Relaxed structures: P63/mmc Cr2AlC(0001) on P4mm PbTiO3(100)

14 cells of Cr2AlC(0001) on 6 of PbTiO3(100), with [11-20] along [011]; the film is strained by +1.3% and −1.4% in the plane and −0.1% along its normal. The learned potential PET-MAD placed the film on the substrate, for up to three pairs of terminations. DFT then relaxed up to 6 Å on each side of the interface, with the rest of the substrate held and the rest of the film rigid, and the same atoms of each slab alone.

The interface (28 Al, 28 C, 56 Cr, 90 O, 30 Pb and 30 Ti atoms), relaxed in r2SCAN+rVV10:
262
Lattice="3.8953 4.1329 0 -11.686 12.3988 0 0 0 44.8" pbc="T T F"
O -1.95 2.581 7.295
O 1.945 2.581 7.295
Pb 0.01 3.959 7.307
O -5.845 6.714 7.295
O -1.95 6.714 7.295
Pb -3.886 8.092 7.307
Pb 0.01 8.092 7.307
O -9.741 10.847 7.295
O -5.845 10.847 7.295
Pb -7.781 12.225 7.307
Pb -3.886 12.225 7.307
Pb -7.781 16.358 7.307
Ti -1.944 2.214 9.143
Ti 1.951 2.214 9.143
Ti -5.839 6.347 9.143
Ti -1.944 6.347 9.143
Ti -9.734 10.479 9.143
Ti -5.839 10.479 9.143
O -0.002 2.579 9.175
O -1.954 4.572 9.156
O 1.941 4.572 9.156
O -3.898 6.712 9.175
O -0.002 6.712 9.175
O -5.849 8.704 9.156
O -1.954 8.704 9.156
O -7.793 10.844 9.175
O -3.898 10.844 9.175
O -9.745 12.838 9.156
O -5.849 12.838 9.156
O -7.793 14.977 9.175
O -1.951 2.558 11.147
O 1.944 2.558 11.147
O -5.847 6.691 11.147
O -1.951 6.691 11.147
O -9.742 10.824 11.147
O -5.847 10.824 11.147
Pb 0.008 4.118 11.171
Pb -3.887 8.251 11.171
Pb 0.008 8.251 11.171
Pb -7.783 12.384 11.171
Pb -3.887 12.384 11.171
Pb -7.783 16.517 11.171
Ti -1.948 2.231 13.081
Ti 1.948 2.231 13.081
O 0 2.543 13.081
O -1.948 4.576 13.081
O 1.948 4.576 13.081
Ti -5.843 6.364 13.081
Ti -1.948 6.364 13.081
O -3.895 6.676 13.081
O 0 6.676 13.081
O -5.843 8.709 13.081
O -1.948 8.709 13.081
Ti -9.738 10.496 13.081
Ti -5.843 10.496 13.081
O -7.791 10.808 13.081
O -3.895 10.808 13.081
O -9.738 12.842 13.081
O -5.843 12.842 13.081
O -7.791 14.941 13.081
Pb 0 0.016 15.029
O -1.948 2.542 15.029
O 1.948 2.543 15.029
Pb -3.895 4.149 15.029
Pb 0 4.149 15.029
O -5.843 6.676 15.029
O -1.948 6.676 15.029
Pb -7.791 8.282 15.029
Pb -3.895 8.282 15.029
O -9.738 10.808 15.029
O -5.843 10.808 15.029
Pb -7.791 12.415 15.029
Ti -1.948 2.231 16.976
Ti 1.948 2.231 16.976
O 0 2.543 16.976
O -1.948 4.576 16.976
O 1.948 4.576 16.976
Ti -5.843 6.364 16.976
Ti -1.948 6.364 16.976
O -3.895 6.676 16.976
O 0 6.676 16.976
O -5.843 8.709 16.976
O -1.948 8.709 16.976
Ti -9.738 10.496 16.976
Ti -5.843 10.496 16.976
O -7.791 10.808 16.976
O -3.895 10.808 16.976
O -9.738 12.842 16.976
O -5.843 12.842 16.976
O -7.791 14.941 16.976
Pb 0 0.016 18.924
O -1.948 2.542 18.924
O 1.948 2.543 18.924
Pb -3.895 4.149 18.924
Pb 0 4.149 18.924
O -5.843 6.676 18.924
O -1.948 6.676 18.924
Pb -7.791 8.282 18.924
Pb -3.895 8.282 18.924
O -9.738 10.808 18.924
O -5.843 10.808 18.924
Pb -7.791 12.415 18.924
Ti -5.832 6.329 20.828
Ti -1.971 6.366 20.834
O -3.91 6.635 20.826
O -5.897 8.669 20.839
O -1.957 8.67 20.83
O -3.919 10.761 20.834
Ti -1.943 2.252 20.882
Ti 1.979 2.332 20.912
O 0.033 2.58 20.916
O -1.948 4.565 20.873
O 1.97 4.595 20.853
O 0 6.627 20.869
Ti -5.84 10.443 20.856
Ti -9.772 10.519 20.898
O -7.816 10.844 20.942
O -7.76 15.016 20.903
O -9.682 12.933 21.046
O -5.889 12.878 20.952
Pb -0.067 4.393 22.632
O -1.913 2.487 22.828
O -5.852 6.585 22.753
O -1.979 6.666 22.772
Pb -3.854 8.316 22.829
Pb -0.119 8.338 22.836
O -5.835 10.687 22.785
Pb -7.784 12.333 22.801
Pb -3.874 12.327 22.771
Pb 0.13 0.195 22.949
O 2.018 2.761 22.895
O -9.775 10.839 22.956
Ti -5.808 6.407 24.72
Ti -2.026 6.364 24.745
Ti -5.794 10.264 24.726
Ti -2.044 2.582 24.801
Ti 1.651 2.735 24.781
O -2.449 4.502 24.828
O -3.854 6.95 24.817
O -6.211 8.342 24.83
O -1.609 8.698 24.844
Ti -9.503 10.137 24.797
O -3.924 10.089 24.835
O -0.095 3.326 24.907
O -0.107 6.383 24.853
O -7.686 10.691 24.87
O -5.449 12.425 24.898
O -10.283 13.365 25.068
O 2.37 4.731 25.253
O -7.48 14.641 25.562
Cr -2.58 4.401 26.834
Cr -0.603 6.47 26.835
Cr -3.489 7.061 26.798
Cr -6.248 7.782 26.814
Cr -1.544 9.096 26.825
Cr -4.258 9.844 26.816
Cr 3.003 3.323 26.865
Cr 0.128 3.736 26.889
Cr -7.216 10.432 26.857
Cr -5.242 12.42 26.871
Cr 1.024 1.143 26.982
Cr 2.117 5.773 26.981
Cr -10.018 10.901 27.029
Cr -7.891 13.144 26.989
C -3.854 5.503 27.813
C -4.679 8.226 27.808
C -7.516 8.81 27.838
C -1.064 4.914 27.872
C 0.92 6.974 27.939
C -1.895 7.535 27.868
C -2.696 10.27 27.86
C -5.53 10.842 27.901
C -8.352 11.481 27.914
C -0.22 2.231 27.958
C 1.645 4.26 28.001
C -9.142 14.113 28.005
C -11.094 12.047 28.106
C -6.357 13.483 28.063
Cr -2.287 5.992 28.95
Cr -5.038 6.624 28.922
Cr -0.317 8.073 28.934
Cr -3.105 8.663 28.914
Cr -5.903 9.273 28.948
Cr -3.921 11.349 28.929
Cr -1.429 3.351 29.004
Cr 0.491 5.391 29.004
Cr -8.661 9.858 29.025
Cr -6.744 11.883 29.015
Cr -0.642 0.687 29.087
Cr 1.327 2.752 29.068
Cr -9.492 12.514 29.064
Cr -7.6 14.582 29.134
Al -1.551 9.163 31.047
Al -4.325 9.745 31.045
Al 0.941 1.174 31.135
Al 2.87 3.253 31.133
Al 0.094 3.846 31.111
Al -2.68 4.44 31.07
Al 2.035 5.919 31.107
Al -0.736 6.506 31.066
Al -3.5 7.095 31.05
Al -6.27 7.677 31.054
Al -7.1 10.317 31.091
Al -9.877 10.922 31.122
Al -5.154 12.389 31.082
Al -7.947 12.973 31.127
Cr -0.614 0.697 33.168
Cr 1.334 2.764 33.168
Cr -1.448 3.354 33.168
Cr 0.499 5.421 33.168
Cr -2.283 6.011 33.168
Cr -5.066 6.601 33.168
Cr -0.336 8.078 33.168
Cr -3.118 8.668 33.168
Cr -5.9 9.258 33.168
Cr -8.683 9.849 33.168
Cr -3.953 11.325 33.168
Cr -6.735 11.915 33.168
Cr -9.517 12.506 33.168
Cr -7.57 14.572 33.168
C -0.237 2.275 34.25
C 1.71 4.342 34.25
C -1.072 4.932 34.25
C -3.854 5.523 34.25
C 0.876 6.999 34.25
C -1.907 7.589 34.25
C -4.689 8.18 34.25
C -7.471 8.77 34.25
C -2.741 10.246 34.25
C -5.524 10.836 34.25
C -8.306 11.427 34.25
C -11.088 12.017 34.25
C -6.358 13.493 34.25
C -9.141 14.084 34.25
Cr 0.973 1.194 35.309
Cr 2.921 3.261 35.309
Cr 0.139 3.851 35.309
Cr -2.644 4.442 35.309
Cr 2.086 5.918 35.309
Cr -0.696 6.508 35.309
Cr -3.479 7.099 35.309
Cr -6.261 7.689 35.309
Cr -1.531 9.165 35.309
Cr -4.313 9.755 35.309
Cr -7.096 10.346 35.309
Cr -9.878 10.936 35.309
Cr -5.148 12.412 35.309
Cr -7.93 13.003 35.309
Al -0.599 0.71 37.482
Al 1.349 2.776 37.482
Al -1.434 3.367 37.482
Al 0.514 5.433 37.482
Al -2.268 6.024 37.482
Al -5.051 6.614 37.482
Al -0.321 8.09 37.482
Al -3.103 8.681 37.482
Al -5.885 9.271 37.482
Al -8.668 9.861 37.482
Al -3.938 11.337 37.482
Al -6.72 11.928 37.482
Al -9.502 12.518 37.482
Al -7.555 14.585 37.482

The strained slab of P63/mmc Cr2AlC(0001) alone (28 Al, 28 C and 56 Cr atoms), relaxed in r2SCAN+rVV10:
112
Lattice="3.8953 4.1329 0 -11.686 12.3988 0 0 0 24" pbc="T T F"
Cr 0.933 1.255 6.733
Cr 2.88 3.321 6.733
Cr 0.098 3.912 6.733
Cr -2.684 4.502 6.733
Cr 2.045 5.978 6.733
Cr -0.737 6.569 6.733
Cr -3.519 7.159 6.733
Cr -6.302 7.75 6.733
Cr -1.572 9.226 6.733
Cr -4.354 9.816 6.733
Cr -7.136 10.406 6.733
Cr -9.919 10.997 6.733
Cr -5.189 12.473 6.733
Cr -7.971 13.063 6.733
C -0.278 2.335 7.738
C 1.67 4.402 7.738
C -1.112 4.992 7.738
C -3.895 5.583 7.738
C 0.835 7.059 7.738
C -1.947 7.649 7.738
C -4.729 8.239 7.738
C -7.512 8.83 7.738
C -2.782 10.306 7.738
C -5.564 10.896 7.738
C -8.346 11.487 7.738
C -11.129 12.077 7.738
C -6.399 13.553 7.738
C -9.181 14.144 7.738
Cr -0.649 0.762 8.826
Cr 1.298 2.828 8.826
Cr -1.484 3.419 8.826
Cr 0.464 5.485 8.826
Cr -2.319 6.075 8.826
Cr -5.101 6.666 8.826
Cr -0.371 8.142 8.826
Cr -3.153 8.732 8.826
Cr -5.936 9.323 8.826
Cr -8.718 9.913 8.826
Cr -3.988 11.389 8.826
Cr -6.77 11.98 8.826
Cr -9.553 12.57 8.826
Cr -7.605 14.637 8.826
Al 0.912 1.245 10.913
Al 2.859 3.312 10.913
Al 0.077 3.902 10.913
Al -2.705 4.492 10.913
Al 2.025 5.968 10.913
Al -0.758 6.559 10.913
Al -3.54 7.149 10.913
Al -6.322 7.74 10.913
Al -1.593 9.216 10.913
Al -4.375 9.806 10.913
Al -7.157 10.397 10.913
Al -9.94 10.987 10.913
Al -5.21 12.463 10.913
Al -7.992 13.054 10.913
Cr -0.653 0.758 12.996
Cr 1.294 2.825 12.996
Cr -1.488 3.415 12.996
Cr 0.46 5.482 12.996
Cr -2.323 6.072 12.996
Cr -5.105 6.663 12.996
Cr -0.375 8.139 12.996
Cr -3.157 8.729 12.996
Cr -5.94 9.319 12.996
Cr -8.722 9.91 12.996
Cr -3.992 11.386 12.996
Cr -6.774 11.976 12.996
Cr -9.557 12.567 12.996
Cr -7.609 14.633 12.996
C -0.277 2.336 14.078
C 1.671 4.403 14.078
C -1.111 4.993 14.078
C -3.894 5.584 14.078
C 0.836 7.06 14.078
C -1.946 7.65 14.078
C -4.728 8.241 14.078
C -7.511 8.831 14.078
C -2.781 10.307 14.078
C -5.563 10.898 14.078
C -8.345 11.488 14.078
C -11.128 12.078 14.078
C -6.398 13.554 14.078
C -9.18 14.145 14.078
Cr 0.934 1.255 15.137
Cr 2.881 3.322 15.137
Cr 0.099 3.912 15.137
Cr -2.683 4.503 15.137
Cr 2.047 5.979 15.137
Cr -0.736 6.569 15.137
Cr -3.518 7.16 15.137
Cr -6.3 7.75 15.137
Cr -1.57 9.226 15.137
Cr -4.353 9.816 15.137
Cr -7.135 10.407 15.137
Cr -9.917 10.997 15.137
Cr -5.187 12.473 15.137
Cr -7.97 13.064 15.137
Al -0.638 0.771 17.311
Al 1.309 2.837 17.311
Al -1.473 3.428 17.311
Al 0.475 5.494 17.311
Al -2.308 6.085 17.311
Al -5.09 6.675 17.311
Al -0.36 8.151 17.311
Al -3.142 8.742 17.311
Al -5.925 9.332 17.311
Al -8.707 9.922 17.311
Al -3.977 11.398 17.311
Al -6.759 11.989 17.311
Al -9.542 12.579 17.311
Al -7.594 14.646 17.311

The interface (28 Al, 28 C, 56 Cr, 90 O, 30 Pb and 30 Ti atoms), relaxed in r2SCAN+rVV10:
262
Lattice="3.8953 4.1329 0 -11.686 12.3988 0 0 0 44.8" pbc="T T F"
O -1.95 2.581 7.158
O 1.945 2.581 7.158
Pb 0.01 3.959 7.169
O -5.845 6.714 7.158
O -1.95 6.714 7.158
Pb -3.886 8.092 7.169
Pb 0.01 8.092 7.169
O -9.741 10.847 7.158
O -5.845 10.847 7.158
Pb -7.781 12.225 7.169
Pb -3.886 12.225 7.169
Pb -7.781 16.358 7.169
Ti -1.944 2.214 9.006
Ti 1.951 2.214 9.006
O -0.002 2.579 9.037
O -1.954 4.572 9.019
O 1.941 4.572 9.019
Ti -5.839 6.347 9.006
Ti -1.944 6.347 9.006
O -3.898 6.712 9.037
O -0.002 6.712 9.037
O -5.849 8.704 9.019
O -1.954 8.704 9.019
Ti -9.734 10.479 9.006
Ti -5.839 10.479 9.006
O -7.793 10.844 9.037
O -3.898 10.844 9.037
O -9.745 12.838 9.019
O -5.849 12.838 9.019
O -7.793 14.977 9.037
O -1.951 2.558 11.01
O 1.944 2.558 11.01
Pb 0.008 4.118 11.034
O -5.847 6.691 11.01
O -1.951 6.691 11.01
Pb -3.887 8.251 11.034
Pb 0.008 8.251 11.034
O -9.742 10.824 11.01
O -5.847 10.824 11.01
Pb -7.783 12.384 11.034
Pb -3.887 12.384 11.034
Pb -7.783 16.517 11.034
Ti -1.948 2.231 12.944
Ti 1.948 2.231 12.944
O 0 2.543 12.944
O -1.948 4.576 12.944
O 1.948 4.576 12.944
Ti -5.843 6.364 12.944
Ti -1.948 6.364 12.944
O -3.895 6.676 12.944
O 0 6.676 12.944
O -5.843 8.709 12.944
O -1.948 8.709 12.944
Ti -9.738 10.496 12.944
Ti -5.843 10.496 12.944
O -7.791 10.808 12.944
O -3.895 10.808 12.944
O -9.738 12.842 12.944
O -5.843 12.842 12.944
O -7.791 14.941 12.944
Pb 0 0.016 14.891
O -1.948 2.542 14.891
O 1.948 2.543 14.891
Pb -3.895 4.149 14.891
Pb 0 4.149 14.891
O -5.843 6.676 14.891
O -1.948 6.676 14.891
Pb -7.791 8.282 14.891
Pb -3.895 8.282 14.891
O -9.738 10.808 14.891
O -5.843 10.808 14.891
Pb -7.791 12.415 14.891
Ti -1.948 2.231 16.839
Ti 1.948 2.231 16.839
O 0 2.543 16.839
O -1.948 4.576 16.839
O 1.948 4.576 16.839
Ti -5.843 6.364 16.839
Ti -1.948 6.364 16.839
O -3.895 6.676 16.839
O 0 6.676 16.839
O -5.843 8.709 16.839
O -1.948 8.709 16.839
Ti -9.738 10.496 16.839
Ti -5.843 10.496 16.839
O -7.791 10.808 16.839
O -3.895 10.808 16.839
O -9.738 12.842 16.839
O -5.843 12.842 16.839
O -7.791 14.941 16.839
Pb 0 0.016 18.787
O -1.948 2.542 18.787
O 1.948 2.543 18.787
Pb -3.895 4.149 18.787
Pb 0 4.149 18.787
O -5.843 6.676 18.787
O -1.948 6.676 18.787
Pb -7.791 8.282 18.787
Pb -3.895 8.282 18.787
O -9.738 10.808 18.787
O -5.843 10.808 18.787
Pb -7.791 12.415 18.787
Ti 1.994 2.202 20.721
Ti -1.963 2.3 20.738
O -1.988 4.585 20.708
Ti -5.833 6.379 20.748
Ti -1.955 6.372 20.678
O -0.035 6.723 20.732
Ti -9.789 10.495 20.709
Ti -5.873 10.572 20.742
O -9.711 12.807 20.748
O -5.856 12.831 20.695
O -7.791 14.953 20.665
O 0.008 2.539 20.837
O 1.935 4.623 20.843
O -3.86 6.695 20.761
O -1.9 8.702 20.795
O -7.822 10.771 20.802
O -3.859 10.806 20.816
O -5.77 8.745 20.909
Pb 0.118 4.171 22.547
Pb -3.977 4.25 22.543
Pb -0.01 0.093 22.636
Pb -7.897 8.392 22.559
Pb -4.001 8.372 22.62
O 2.151 2.489 22.673
O -2.147 2.711 22.668
O -5.628 6.574 22.749
O -5.913 11.024 22.671
Pb -7.996 12.322 22.744
O -1.842 6.504 22.808
O -9.901 10.751 22.773
O 0.026 2.406 24.264
O 1.995 4.54 24.302
O -5.804 8.641 24.304
Ti -1.804 2.189 24.506
O -7.948 10.421 24.495
Ti -6.073 10.415 24.526
O -4.01 10.767 24.538
Ti 1.907 2.479 24.623
Ti -1.643 6.025 24.567
Ti -6.12 6.692 24.627
Ti -6.031 14.378 24.699
O -1.896 4.279 25.139
O 0.069 6.419 25.186
O -6.381 12.633 25.183
O -7.749 15.137 25.203
O -9.659 13.182 25.291
O -2.885 6.941 25.438
O -1.418 9.364 25.43
Al -1.734 4.086 26.997
Al 0.261 6.214 27.032
Al -6.867 12.66 27.03
Al -7.854 15.368 27.038
Al -0.989 1.556 27.138
Al 1.056 3.522 27.137
Al -0.804 8.976 27.083
Al -9.798 13.283 27.077
Al -2.739 6.868 27.212
Al -6.147 10.078 27.239
Al -8.92 10.619 27.174
Al -4.188 12.1 27.24
Al -5.489 7.48 27.258
Al -3.54 9.535 27.313
Cr 0.295 0.428 29.044
Cr -3.338 3.677 29.013
Cr -1.387 5.738 29.032
Cr 2.251 2.488 29.127
Cr -0.539 3.079 29.132
Cr 1.399 5.136 29.133
Cr -4.213 6.34 29.136
Cr -2.252 8.412 29.128
Cr -8.576 12.22 29.075
Cr -6.658 14.287 29.112
Cr -7.746 9.566 29.187
Cr -5.804 11.645 29.192
Cr -5.03 8.989 29.255
Cr -3.068 11.052 29.269
C -2.961 5.24 30.135
C -1.01 7.306 30.134
C 0.668 1.993 30.18
C -2.131 2.596 30.165
C 2.618 4.065 30.183
C -0.183 4.662 30.174
C -3.794 7.89 30.245
C -7.404 11.166 30.226
C -10.183 11.747 30.15
C -5.463 13.235 30.232
C -8.238 13.81 30.178
C -6.582 8.491 30.317
C -1.849 9.952 30.26
C -4.633 10.566 30.309
Cr -0.911 1.509 31.247
Cr -1.763 4.173 31.226
Cr 0.191 6.243 31.225
Cr -2.566 6.797 31.246
Cr -0.618 8.859 31.247
Cr -9.816 13.311 31.241
Cr -7.859 15.398 31.247
Cr 1.033 3.574 31.263
Cr -5.353 7.391 31.332
Cr -3.411 9.453 31.331
Cr -6.214 10.087 31.332
Cr -8.991 10.686 31.266
Cr -4.27 12.156 31.336
Cr -7.049 12.746 31.276
Al 0.304 0.431 33.353
Al 2.251 2.497 33.353
Al -0.531 3.088 33.353
Al -3.313 3.678 33.353
Al 1.417 5.154 33.353
Al -1.366 5.745 33.353
Al -4.148 6.335 33.353
Al -2.2 8.402 33.353
Al -4.983 8.992 33.353
Al -7.765 9.582 33.353
Al -3.035 11.058 33.353
Al -5.817 11.649 33.353
Al -8.6 12.239 33.353
Al -6.652 14.306 33.353
Cr -0.907 1.515 35.455
Cr 1.04 3.582 35.455
Cr -1.742 4.172 35.455
Cr 0.206 6.239 35.455
Cr -2.577 6.829 35.455
Cr -5.359 7.419 35.455
Cr -0.629 8.895 35.455
Cr -3.412 9.486 35.455
Cr -6.194 10.076 35.455
Cr -8.976 10.667 35.455
Cr -4.246 12.143 35.455
Cr -7.029 12.733 35.455
Cr -9.811 13.324 35.455
Cr -7.863 15.39 35.455
C 0.662 2.004 36.55
C -2.12 2.595 36.55
C 2.61 4.071 36.55
C -0.173 4.661 36.55
C -2.955 5.251 36.55
C -1.007 7.318 36.55
C -3.79 7.908 36.55
C -6.572 8.499 36.55
C -1.842 9.975 36.55
C -4.625 10.565 36.55
C -7.407 11.156 36.55
C -10.189 11.746 36.55
C -5.459 13.222 36.55
C -8.242 13.813 36.55
Cr 0.285 0.426 37.563
Cr 2.233 2.492 37.563
Cr -0.549 3.083 37.563
Cr -3.332 3.673 37.563
Cr 1.398 5.149 37.563
Cr -1.384 5.74 37.563
Cr -4.166 6.33 37.563
Cr -2.219 8.396 37.563
Cr -5.001 8.987 37.563
Cr -7.783 9.577 37.563
Cr -3.054 11.053 37.563
Cr -5.836 11.644 37.563
Cr -8.618 12.234 37.563
Cr -6.671 14.301 37.563

The strained slab of P63/mmc Cr2AlC(0001) alone (28 Al, 28 C and 56 Cr atoms), relaxed in r2SCAN+rVV10:
112
Lattice="3.8953 4.1329 0 -11.686 12.3988 0 0 0 24" pbc="T T F"
Al -1.021 1.563 6.815
Al 0.927 3.629 6.815
Al -1.856 4.219 6.815
Al 0.092 6.286 6.815
Al -2.69 6.876 6.815
Al -5.473 7.467 6.815
Al -0.743 8.943 6.815
Al -3.525 9.533 6.815
Al -6.307 10.124 6.815
Al -9.09 10.714 6.815
Al -4.36 12.19 6.815
Al -7.142 12.78 6.815
Al -9.924 13.371 6.815
Al -7.977 15.437 6.815
Cr 0.187 0.481 8.887
Cr 2.135 2.547 8.887
Cr -0.648 3.137 8.887
Cr -3.43 3.728 8.887
Cr 1.3 5.204 8.887
Cr -1.482 5.794 8.887
Cr -4.265 6.385 8.887
Cr -2.317 8.451 8.887
Cr -5.099 9.042 8.887
Cr -7.882 9.632 8.887
Cr -3.152 11.108 8.887
Cr -5.934 11.699 8.887
Cr -8.717 12.289 8.887
Cr -6.769 14.355 8.887
C 0.561 2.056 9.958
C -2.221 2.646 9.958
C 2.509 4.122 9.958
C -0.274 4.713 9.958
C -3.056 5.303 9.958
C -1.108 7.37 9.958
C -3.891 7.96 9.958
C -6.673 8.551 9.958
C -1.943 10.027 9.958
C -4.726 10.617 9.958
C -7.508 11.207 9.958
C -10.29 11.798 9.958
C -5.56 13.274 9.958
C -8.343 13.864 9.958
Cr -1.013 1.565 11.025
Cr 0.934 3.631 11.025
Cr -1.848 4.221 11.025
Cr 0.099 6.288 11.025
Cr -2.683 6.878 11.025
Cr -5.465 7.469 11.025
Cr -0.735 8.945 11.025
Cr -3.518 9.535 11.025
Cr -6.3 10.126 11.025
Cr -9.082 10.716 11.025
Cr -4.352 12.192 11.025
Cr -7.135 12.783 11.025
Cr -9.917 13.373 11.025
Cr -7.969 15.44 11.025
Al 0.204 0.486 13.104
Al 2.151 2.553 13.104
Al -0.631 3.143 13.104
Al -3.413 3.733 13.104
Al 1.317 5.209 13.104
Al -1.466 5.8 13.104
Al -4.248 6.39 13.104
Al -2.3 8.457 13.104
Al -5.083 9.047 13.104
Al -7.865 9.638 13.104
Al -3.135 11.114 13.104
Al -5.917 11.704 13.104
Al -8.7 12.294 13.104
Al -6.752 14.361 13.104
Cr -1.007 1.571 15.207
Cr 0.94 3.637 15.207
Cr -1.842 4.227 15.207
Cr 0.106 6.294 15.207
Cr -2.677 6.884 15.207
Cr -5.459 7.475 15.207
Cr -0.729 8.951 15.207
Cr -3.511 9.541 15.207
Cr -6.294 10.132 15.207
Cr -9.076 10.722 15.207
Cr -4.346 12.198 15.207
Cr -7.129 12.788 15.207
Cr -9.911 13.379 15.207
Cr -7.963 15.445 15.207
C 0.562 2.059 16.301
C -2.22 2.65 16.301
C 2.51 4.126 16.301
C -0.273 4.716 16.301
C -3.055 5.307 16.301
C -1.107 7.373 16.301
C -3.89 7.964 16.301
C -6.672 8.554 16.301
C -1.942 10.03 16.301
C -4.724 10.62 16.301
C -7.507 11.211 16.301
C -10.289 11.801 16.301
C -5.559 13.277 16.301
C -8.342 13.868 16.301
Cr 0.185 0.481 17.314
Cr 2.133 2.548 17.314
Cr -0.649 3.138 17.314
Cr -3.432 3.728 17.314
Cr 1.298 5.205 17.314
Cr -1.484 5.795 17.314
Cr -4.266 6.385 17.314
Cr -2.319 8.452 17.314
Cr -5.101 9.042 17.314
Cr -7.883 9.633 17.314
Cr -3.153 11.109 17.314
Cr -5.936 11.699 17.314
Cr -8.718 12.29 17.314
Cr -6.771 14.356 17.314
